Relaxed surfaces of PtCo3 (P21/m)

Miller indices refer to the conventional cell with roughly a = 4.4 Å, b = 2.6 Å, c = 8.3 Å, beta = 89.3°. A slab's termination, or an adsorbate's site, needn't be the most stable one. Unless it was free, the lattice is the bulk crystal's, which may come from another functional.

A (100) slab (12 Co and 4 Pt atoms, net moment 23.4 μB), relaxed in RPBE with the first 8 atoms held:
16
Lattice="2.6524 0 0 0 8.4407 0 0 0 21.7807" pbc="T T F"
Pt 1.989 1.172 5.889
Co 1.989 5.135 6.131
Pt 0.663 7.293 6.573
Co 0.663 3.201 6.702
Co 0.663 1.092 8.125
Co 0.663 5.195 8.191
Co 1.989 3.202 8.842
Co 1.989 7.305 8.908
Pt 1.989 1.121 10.391
Co 1.989 5.147 10.395
Co 0.663 3.218 11.136
Pt 0.663 7.236 11.188
Co 0.663 1.011 12.724
Co 0.663 5.146 12.677
Co 1.989 3.107 13.187
Co 1.989 7.362 13.394

A (100) slab (12 Co and 4 Pt atoms, net moment 23.4 μB), relaxed in RPBE with the first 8 atoms held:
16
Lattice="2.6524 0 0 0 8.4407 0 0 0 21.7807" pbc="T T F"
Co 1.989 7.373 5.901
Co 1.989 3.112 6.074
Co 0.663 1.017 6.568
Co 0.663 5.151 6.605
Co 0.663 3.21 8.114
Pt 0.663 7.231 8.108
Pt 1.989 1.122 8.908
Co 1.989 5.143 8.902
Co 1.989 3.201 10.426
Co 1.989 7.312 10.428
Co 0.663 5.238 11.041
Co 0.663 1.076 11.177
Co 0.663 3.208 12.553
Pt 0.663 7.3 12.744
Co 1.989 5.132 13.108
Pt 1.989 1.192 13.408

A (100) slab with O added as an adsorbate (36 Co, 1 O and 12 Pt atoms, net moment 71.2 μB), relaxed in RPBE with the first 24 atoms held:
49
Lattice="7.9572 0 0 0 8.4407 0 0 0 21.7807" pbc="T T F"
Pt 1.989 1.172 5.889
Pt 4.642 1.172 5.889
Pt 7.294 1.172 5.889
Co 1.989 5.135 6.131
Co 4.642 5.135 6.131
Co 7.294 5.135 6.131
Pt 0.663 7.293 6.573
Pt 3.315 7.293 6.573
Pt 5.968 7.293 6.573
Co 0.663 3.201 6.702
Co 3.315 3.201 6.702
Co 5.968 3.201 6.702
Co 0.663 1.092 8.125
Co 3.315 1.092 8.125
Co 5.968 1.092 8.125
Co 0.663 5.195 8.191
Co 3.315 5.195 8.191
Co 5.968 5.195 8.191
Co 1.989 3.202 8.842
Co 4.642 3.202 8.842
Co 7.294 3.202 8.842
Co 1.989 7.305 8.908
Co 4.642 7.305 8.908
Co 7.294 7.305 8.908
Pt 1.984 1.116 10.413
Pt 4.642 1.113 10.371
Pt 7.299 1.116 10.413
Co 1.996 5.149 10.39
Co 7.288 5.149 10.39
Co 4.642 5.153 10.39
Co 0.663 3.221 11.121
Co 3.323 3.216 11.124
Co 5.96 3.216 11.124
Pt 0.663 7.229 11.166
Pt 3.315 7.238 11.192
Pt 5.969 7.238 11.192
Co 0.663 5.129 12.64
Co 3.373 1.036 12.703
Co 5.911 1.036 12.703
Co 3.331 5.154 12.678
Co 5.952 5.154 12.678
Co 0.663 1.041 12.837
Co 2.003 3.125 13.164
Co 4.642 3.126 13.183
Co 7.28 3.125 13.164
Co 2.062 7.328 13.444
Co 4.642 7.33 13.397
Co 7.221 7.328 13.444
O 0.663 8.21 14.306
